Relaxed structures: La2Ir4AlSn3

One point defect at a time was put into La2Ir4AlSn3: Al-on-Sn antisite (4-fold site); H interstitial. The perfect cell has 30 atoms. Its lattice was held, and the atoms relaxed.

La2Ir4AlSn3 (P-4m2), relaxed in r2SCAN:
{"group": "P-4m2", "cell": {"a": 4.404, "c": 10.947}, "sites": [["Al", "1c", 0.5, 0.5, 0.5], ["Ir", "1a", 0, 0, 0], ["Ir", "1b", 0.5, 0.5, 0], ["Ir", "2g", 0, 0.5, 0.3709], ["La", "2g", 0, 0.5, 0.7463], ["Sn", "1d", 0, 0, 0.5], ["Sn", "2g", 0, 0.5, 0.1316]]}

La2Ir4AlSn3 (P-4m2), relaxed in PBEsol:
{"group": "P-4m2", "cell": {"a": 4.362, "c": 10.935}, "sites": [["Al", "1c", 0.5, 0.5, 0.5], ["Ir", "1a", 0, 0, 0], ["Ir", "1b", 0.5, 0.5, 0], ["Ir", "2g", 0, 0.5, 0.3701], ["La", "2g", 0, 0.5, 0.7461], ["Sn", "1d", 0, 0, 0.5], ["Sn", "2g", 0, 0.5, 0.1325]]}

A neutral Al-on-Sn antisite (4-fold site) in La2Ir4AlSn3 (P-4m2), 30-atom cell, relaxed in r2SCAN:
{"group": "C222", "cell": {"a": 6.229, "b": 18.686, "c": 10.947}, "sites": [["Al", "2c", 0, 0.5, 0.5], ["Al", "2d", 0, 0, 0.5], ["Al", "4h", 0, 0.1596, 0.5], ["Ir", "2a", 0, 0, 0], ["Ir", "2b", 0, 0.5, 0], ["Ir", "4g", 0, 0.1712, 0], ["Ir", "4g", 0, 0.3288, 0], ["Ir", "4k", 0.25, 0.25, 0.384], ["Ir", "8l", 0.2378, 0.0751, 0.6296], ["La", "4k", 0.25, 0.25, 0.7358], ["La", "8l", 0.2479, 0.0809, 0.2488], ["Sn", "4h", 0, 0.3407, 0.5], ["Sn", "4k", 0.25, 0.25, 0.1423], ["Sn", "8l", 0.2498, 0.0863, 0.8722]]}

A neutral Al-on-Sn antisite (4-fold site) in La2Ir4AlSn3 (P-4m2), 30-atom cell, relaxed in PBEsol:
{"group": "C222", "cell": {"a": 6.169, "b": 18.506, "c": 10.935}, "sites": [["Al", "2c", 0, 0.5, 0.5], ["Al", "2d", 0, 0, 0.5], ["Al", "4h", 0, 0.16, 0.5], ["Ir", "2a", 0, 0, 0], ["Ir", "2b", 0, 0.5, 0], ["Ir", "4g", 0, 0.1715, 0], ["Ir", "4g", 0, 0.3286, 0], ["Ir", "4k", 0.25, 0.25, 0.3833], ["Ir", "8l", 0.2378, 0.0751, 0.6307], ["La", "4k", 0.25, 0.25, 0.7356], ["La", "8l", 0.2485, 0.0807, 0.2486], ["Sn", "4h", 0, 0.3408, 0.5], ["Sn", "4k", 0.25, 0.25, 0.1437], ["Sn", "8l", 0.2497, 0.0864, 0.8713]]}

A neutral H interstitial in La2Ir4AlSn3 (P-4m2), 30-atom cell, relaxed in r2SCAN:
31
Lattice="4.4043 4.4043 0 -4.4043 8.8087 0 0 0 10.9467" pbc="T T T"
Ir -0.016 4.382 0.038
Ir 2.215 6.617 0.043
Ir -4.362 8.788 0.05
Ir -2.19 10.963 0.038
Ir -2.219 6.624 0.071
Ir -0.017 8.817 0.061
Sn 2.209 4.38 1.424
Sn -2.192 8.808 1.548
Sn 2.195 8.817 1.485
La -0.072 2.178 2.831
La 0.036 6.585 2.817
La 0.043 10.996 2.847
H 2.178 2.686 3.799
Ir -2.184 4.449 4.105
Ir 2.197 4.359 4.058
Ir -2.224 8.715 4.168
Sn 0.012 4.412 5.523
Sn 4.37 4.398 5.545
Al 2.201 6.591 5.483
Sn 0.016 8.775 5.51
Al -2.174 6.584 5.577
Al -2.233 10.948 5.633
Ir -0.038 2.211 6.931
Ir -0.017 10.978 6.923
Ir 0.048 6.598 6.969
La 2.192 4.4 8.244
La -2.195 8.785 8.215
La 2.213 8.783 8.222
Sn 0.014 2.174 9.549
Sn 0.008 11 9.539
Sn -0.014 6.606 9.587

A neutral H interstitial in La2Ir4AlSn3 (P-4m2), 30-atom cell, relaxed in PBEsol:
31
Lattice="4.362 4.362 0 -4.362 8.724 0 0 0 10.9352" pbc="T T T"
Ir -0.007 4.332 0.039
Ir 2.2 6.543 0.046
Ir -2.163 10.854 0.034
Ir -2.208 6.582 0.076
Ir -4.312 8.702 0.057
Ir -0.033 8.747 0.058
Sn 2.196 4.326 1.441
Sn 2.167 8.737 1.473
Sn -2.171 8.739 1.577
La -0.086 2.167 2.828
La 0.036 6.52 2.797
La 0.058 10.893 2.857
H 2.155 2.617 3.755
Ir 2.161 4.294 4.053
Ir -2.146 4.416 4.072
Ir -2.207 8.641 4.173
Sn 0.007 4.378 5.531
Sn 4.315 4.352 5.543
Al 2.174 6.531 5.463
Sn 0.032 8.685 5.49
Al -2.141 6.521 5.581
Al -2.222 10.847 5.635
Ir -0.064 2.19 6.933
Ir -0.012 10.859 6.915
Ir 0.068 6.547 6.983
La -2.17 4.339 8.231
La 2.164 4.361 8.241
La -2.164 8.702 8.192
Sn 0.02 2.145 9.528
Sn 0.008 10.905 9.507
Sn -0.017 6.545 9.582
